Relaxed surfaces of AgNaK2Al4S8 (P-1)

Miller indices refer to the conventional cell with roughly a = 7.2 Å, b = 7.2 Å, c = 14.1 Å, alpha = 97.4°, beta = 97.4°, gamma = 90.0°. A slab's termination, or an adsorbate's site, needn't be the most stable one. Unless it was free, the lattice is the bulk crystal's, which may come from another functional.

A (01-1) slab (8 Ag, 32 Al, 16 K, 8 Na and 64 S atoms), relaxed in r2SCAN+rVV10 with the first 44 atoms held:
128
Lattice="14.5696 0 0 1.8321 14.6189 0 0 0 28.8809" pbc="T T F"
Na 7.278 11.479 12.423
Na 14.563 11.479 12.423
S 3.659 12.544 12.85
S 10.944 12.544 12.85
Al 3.673 3.163 12.975
Al 7.265 3.156 12.973
Al 10.957 3.163 12.975
Al 14.55 3.156 12.973
S 1.824 4.383 13.468
S 5.472 4.435 13.486
S 9.109 4.383 13.468
S 12.757 4.435 13.486
S 1.802 9.387 13.558
S 5.493 9.377 13.556
S 9.087 9.387 13.558
S 12.778 9.377 13.556
Al 5.465 0.077 13.661
Al 12.75 0.077 13.661
Al 3.651 10.623 13.978
Al 10.936 10.623 13.978
S 3.623 1.28 14.2
S 7.314 1.272 14.195
S 10.908 1.28 14.2
S 14.599 1.272 14.195
K 3.639 6.84 14.442
K 7.299 6.841 14.438
K 10.924 6.84 14.442
K 14.583 6.841 14.438
S 7.293 12.811 14.884
S 14.578 12.811 14.884
Ag 3.658 13.928 15.308
Ag 10.943 13.928 15.308
Ag 7.289 10.125 15.696
Ag 14.574 10.125 15.696
S 3.654 11.241 16.12
S 10.939 11.241 16.12
K 1.817 2.593 16.565
K 5.476 2.593 16.561
K 9.102 2.593 16.565
K 12.761 2.593 16.561
S 1.802 8.162 16.809
S 5.492 8.154 16.804
S 9.086 8.162 16.809
S 12.777 8.154 16.804
S 5.464 1.457 8.094
S 12.748 1.457 8.094
K 7.29 12.239 8.415
K 14.575 12.239 8.415
Ag 0.117 0.199 8.622
Ag 3.522 0.203 8.622
Ag 7.402 0.199 8.622
Ag 10.807 0.203 8.622
S 3.654 13.283 9.011
S 10.938 13.283 9.011
K 5.479 5.137 10.237
K 12.764 5.137 10.237
S 1.803 10.612 10.171
S 5.492 10.605 10.166
S 9.087 10.612 10.171
S 12.777 10.605 10.166
K 1.815 5.146 10.264
K 9.1 5.146 10.264
Al 5.464 1.532 10.359
Al 12.749 1.532 10.359
Al 3.65 11.752 10.702
Al 10.935 11.752 10.702
S 3.589 2.705 10.784
S 7.349 2.691 10.784
S 10.874 2.705 10.784
S 14.634 2.691 10.784
S 3.646 7.441 11.037
S 10.931 7.441 11.037
S 7.291 7.495 11.04
S 14.576 7.495 11.04
Al 1.85 8.776 11.394
Al 5.445 8.771 11.393
Al 9.135 8.776 11.394
Al 12.73 8.771 11.393
S 7.288 14.186 11.452
S 14.573 14.186 11.452
Na 1.84 0.483 11.794
Na 9.124 0.483 11.794
Al 7.292 13.456 17.007
Al 14.577 13.456 17.007
Al 3.651 9.373 17.301
Al 10.936 9.373 17.301
S 0.009 0.051 17.443
S 7.294 0.051 17.443
S 7.285 5.079 17.397
S 14.57 5.079 17.397
S 5.413 14.609 17.409
S 12.697 14.609 17.409
S 3.632 5.028 17.487
S 10.917 5.028 17.487
Al 5.465 6.237 18.002
Al 12.75 6.237 18.002
Al 1.809 6.251 18.007
Al 9.094 6.251 18.007
S 7.376 11.567 18.278
S 14.661 11.567 18.278
Na 3.543 12.655 18.701
Na 10.828 12.655 18.701
Na 7.219 8.915 19.06
Na 14.504 8.915 19.06
S 3.712 9.961 19.497
S 10.997 9.961 19.497
Al 3.609 0.703 19.583
Al 10.893 0.703 19.583
Al 7.242 0.759 19.627
Al 14.527 0.759 19.627
S 1.801 2.008 19.86
S 5.409 2.029 19.863
S 9.086 2.008 19.86
S 12.694 2.029 19.863
Al 3.645 7.885 20.052
Al 10.93 7.885 20.052
Al 7.281 12.82 20.106
Al 14.566 12.82 20.106
S 1.757 6.81 20.222
S 5.504 6.761 20.225
S 9.042 6.81 20.222
S 12.789 6.761 20.225
K 3.599 4.241 20.923
K 10.884 4.241 20.923
S 1.86 13.535 20.931
S 5.367 13.464 20.868
S 9.145 13.535 20.931
S 12.652 13.464 20.868

A (001) slab (2 Ag, 8 Al, 4 K, 2 Na and 16 S atoms), relaxed in r2SCAN+rVV10 with the first 12 atoms held:
32
Lattice="7.1454 0 0 0.0007 7.2848 0 0 0 27.194" pbc="T T F"
Al 6.215 3.651 11.737
Al 2.62 3.651 11.777
Ag 4.434 0.005 11.896
Na 0.83 7.278 11.97
S 0.818 3.659 13.118
S 4.444 3.655 13.09
S 2.645 0.004 14.076
S 6.165 0.008 14.104
Na 2.635 3.67 15.224
Ag 6.175 3.658 15.298
Al 0.843 0.012 15.417
Al 4.394 0.012 15.457
S 0.887 0.007 7.818
S 0.892 3.647 7.755
K 4.399 0.008 8.484
K 4.392 3.648 8.473
Al 0.864 1.854 9.112
Al 0.864 5.443 9.108
S 6.161 1.808 10.422
S 6.16 5.49 10.416
S 2.68 1.804 10.469
S 2.681 5.493 10.464
S 0.784 1.859 16.725
S 0.783 5.455 16.73
S 4.448 1.855 16.772
S 4.45 5.458 16.778
Al 2.599 1.809 18.082
Al 2.6 5.505 18.086
K 6.217 0.016 18.721
K 6.21 3.655 18.71
S 2.572 0.016 19.439
S 2.576 3.656 19.376

A (01-1) slab (4 Ag, 16 Al, 8 K, 4 Na and 32 S atoms), relaxed in r2SCAN+rVV10 with the first 23 atoms held:
64
Lattice="7.2848 0 0 1.8321 14.6189 0 0 0 28.4357" pbc="T T F"
Na 7.278 11.479 11.978
S 3.659 12.544 12.405
Al 3.673 3.163 12.53
Al 7.265 3.156 12.527
S 1.824 4.383 13.023
S 5.472 4.435 13.041
S 1.802 9.387 13.113
S 5.493 9.377 13.111
Al 5.465 0.077 13.216
Al 3.651 10.623 13.533
S 3.623 1.28 13.755
S 7.314 1.272 13.75
K 3.639 6.84 13.997
K 7.299 6.841 13.993
S 7.293 12.811 14.438
Ag 3.658 13.928 14.863
Ag 7.289 10.125 15.251
S 3.654 11.241 15.675
K 1.817 2.593 16.12
K 5.476 2.593 16.116
S 1.802 8.162 16.363
S 5.492 8.154 16.359
Al 7.296 13.43 16.58
S 5.471 1.386 7.643
Ag 5.591 14.456 8.092
Ag 9.021 14.465 8.101
S 3.662 13.336 8.738
K 5.478 5.121 9.648
K 1.82 5.115 9.688
S 1.748 10.6 9.738
S 5.551 10.59 9.734
Al 5.469 1.471 9.878
Al 3.653 11.656 10.196
S 3.615 2.704 10.364
S 7.329 2.693 10.364
S 3.647 7.388 10.692
S 7.293 7.425 10.706
Al 1.846 8.765 10.901
Al 5.451 8.759 10.901
Na 1.847 0.419 11.004
S 7.289 14.168 11.069
Al 3.651 9.396 16.834
S 0.013 0.047 17.102
S 3.633 0.048 17.103
S 3.641 5.012 17.197
S 7.29 5.046 17.221
Al 1.836 6.305 17.579
Al 5.453 6.297 17.576
S 7.306 11.542 17.864
Na 3.652 12.647 18.158
Na 7.27 8.939 18.532
S 3.666 9.991 19.061
Al 3.659 0.625 19.273
Al 7.273 0.623 19.272
S 1.822 1.911 19.642
S 5.468 1.947 19.687
Al 3.648 7.954 19.661
Al 7.3 12.733 19.708
S 1.778 6.843 19.853
S 5.507 6.826 19.852
K 3.634 4.261 20.283
K 7.296 4.267 20.317
S 1.898 13.399 20.549
S 5.416 13.398 20.547

A (100) slab (4 Ag, 16 Al, 8 K, 4 Na and 32 S atoms), relaxed in r2SCAN+rVV10 with the first 32 atoms held:
64
Lattice="7.1454 0 0 -1.8409 13.7452 0 0 0 31.124" pbc="T T F"
S 2.619 2.132 12.339
S 6.291 2.17 12.344
Al 4.442 3.426 12.563
S 0.877 6.82 12.992
K 4.413 7.361 13.058
Ag 4.433 10.845 13.536
Na 0.828 10.917 13.557
S -0.981 13.034 13.827
S 2.644 13.006 13.827
Al 2.684 0.591 13.998
Al 6.234 0.631 14.003
K 0.893 3.959 14.439
S 4.428 4.553 14.524
Al 0.86 7.879 15
S -0.99 9.146 15.12
S 2.685 9.183 15.126
S 2.617 1.65 15.998
S 6.292 1.687 16.004
Al 4.442 2.954 16.124
S 0.875 6.28 16.6
K 4.409 6.874 16.685
Al -0.932 10.202 17.121
Al 2.619 10.242 17.127
S 4.442 11.544 17.298
S 0.817 11.572 17.297
Ag -0.972 13.733 17.588
Na 2.633 13.661 17.567
K 0.889 3.472 18.066
S 4.425 4.013 18.132
Al 0.86 7.407 18.561
S -0.988 8.663 18.78
S 2.683 8.701 18.785
S -0.991 9.883 7.72
S 2.794 9.951 7.817
Al 0.908 8.996 8.199
K 4.468 7.531 9.291
S 0.917 7.182 9.426
Al -0.928 11.072 9.62
Al 2.686 11.102 9.745
S 0.865 12.476 9.681
S 4.47 12.486 9.772
K 0.935 4.366 10.706
Na 4.496 0.551 10.91
S 4.404 4.896 10.95
Al 0.878 8.369 11.365
Ag -0.773 13.522 11.359
S -0.949 9.704 11.457
S 2.69 9.724 11.546
S 2.612 1.109 19.578
S 6.252 1.129 19.667
Al 4.424 2.464 19.759
Ag 4.234 11.056 19.765
S 0.898 5.937 20.174
Na 0.807 10.282 20.215
K 4.367 6.467 20.418
S -1.009 12.092 21.352
S 2.596 12.102 21.443
Al 0.775 13.476 21.379
Al 4.39 13.506 21.504
S 4.386 3.651 21.698
K 0.835 3.302 21.833
Al 4.394 1.837 22.925
S 2.508 0.882 23.307
S 6.293 0.95 23.404

A (010) slab (4 Ag, 16 Al, 8 K, 4 Na and 32 S atoms), relaxed in r2SCAN+rVV10 with the first 26 atoms held:
64
Lattice="7.2848 0 0 1.8314 13.7465 0 0 0 28.884" pbc="T T F"
S 1.827 0.126 11.871
Na 7.278 12.733 12.014
Al 1.85 9.942 12.358
Al 5.443 9.936 12.359
S 3.644 8.575 12.529
S 7.292 8.629 12.519
K 1.817 6.008 12.861
K 5.476 6.007 12.857
Ag 1.826 2.527 13.351
S 5.461 1.344 13.521
Al 3.65 12.738 13.789
S 5.493 11.444 14.023
S 1.801 11.453 14.019
S 3.622 4.217 14.861
S 7.314 4.208 14.865
Al 5.464 2.923 15.095
S 1.822 0.57 15.363
Ag 7.289 13.134 15.533
K 3.639 9.653 16.027
K 7.298 9.652 16.023
S 1.823 7.032 16.365
S 5.471 7.085 16.355
Al 3.672 5.725 16.525
Al 7.265 5.718 16.526
Na 1.837 2.927 16.87
S 5.456 1.788 17.013
S 7.367 3.579 7.662
S 3.609 3.387 7.773
S 3.642 13.163 8.194
Al 5.552 2.6 8.303
Ag 3.976 0.032 8.887
K 3.63 8.781 9.183
K 7.275 8.769 9.231
Al 7.293 4.937 9.447
Na 1.567 1.907 9.493
Al 3.661 4.867 9.463
S 1.854 6.236 9.475
S 5.455 6.264 9.477
S 5.913 1.014 9.838
Al 3.586 12.309 10.211
S 1.751 10.994 10.389
S 5.46 10.988 10.389
S 3.618 3.67 11.389
S 7.343 3.774 11.4
Al 5.507 2.482 11.588
Al 3.608 13.178 17.296
S 1.772 11.886 17.484
S 5.496 11.99 17.495
S 3.654 4.672 18.495
S 7.364 4.667 18.495
Al 5.528 3.351 18.673
S 1.37 0.9 19.046
Na 5.716 0.007 19.391
S 3.66 9.396 19.407
S 7.261 9.425 19.409
Al 1.822 10.724 19.437
Al 5.454 10.794 19.421
K 1.84 6.892 19.653
K 5.485 6.879 19.701
Ag 3.307 1.882 19.997
Al 3.562 13.061 20.581
S 5.473 2.498 20.689
S 5.506 12.273 21.111
S 1.748 12.082 21.222
